Relaxed surfaces of SbF3 (Ama2)

Miller indices refer to the conventional cell with roughly a = 7.2 Å, b = 7.4 Å, c = 4.9 Å. A slab's termination, or an adsorbate's site, needn't be the most stable one. Unless it was free, the lattice is the bulk crystal's, which may come from another functional.

A (100) slab (12 F and 4 Sb atoms), relaxed in r2SCAN:
16
Lattice="4.4509 0 0 -1.757 4.0895 0 0 0 27.7049" pbc="T T F"
F 3.054 2.135 7.098
Sb 2.926 0.739 8.401
F 0.985 1.104 8.495
F 3.168 2.12 9.742
F 0.656 3.803 10.719
Sb -0.577 3.065 12.047
F 0.563 1.469 12.052
F 0.682 3.842 13.333
F 3.261 2.143 14.372
Sb 3.043 0.68 15.658
F 1.128 1.098 15.653
F 3.235 2.104 16.986
F 0.697 3.748 17.963
F 0.626 1.341 19.21
Sb -0.476 2.98 19.304
F 0.756 3.649 20.607

A (120) slab (24 F and 8 Sb atoms), relaxed in r2SCAN:
32
Lattice="4.897 0 0 -2.4485 8.114 0 0 0 26.4804" pbc="T T F"
F -1.638 7.81 6.792
Sb 4.476 1.129 7.135
F 1.66 4.938 7.72
F 1.122 2.038 7.855
F 3.586 3.048 8.228
F 4.054 0.34 8.836
Sb 2.19 4.016 9.291
F -1.266 5.32 9.543
F 1.177 5.99 10.407
Sb -0.244 7.356 10.492
F 3.913 2.971 11.084
F 1.058 1.248 11.508
F 3.517 0.126 11.657
F -0.896 6.496 12.102
Sb -0.259 2.136 12.676
F 1.095 3.564 12.706
F 3.543 4.15 13.775
Sb 2.19 5.579 13.804
F 1.552 1.218 14.378
F 1.068 7.589 14.824
F -1.391 6.467 14.973
F 1.464 4.744 15.396
Sb 2.205 0.358 15.988
F 3.625 1.725 16.073
F 1.182 2.395 16.937
Sb -0.259 3.699 17.19
F 1.605 7.375 17.644
F 1.138 4.667 18.253
F -1.326 5.677 18.626
F -0.788 2.777 18.761
Sb 2.027 6.585 19.345
F -1.638 8.019 19.688
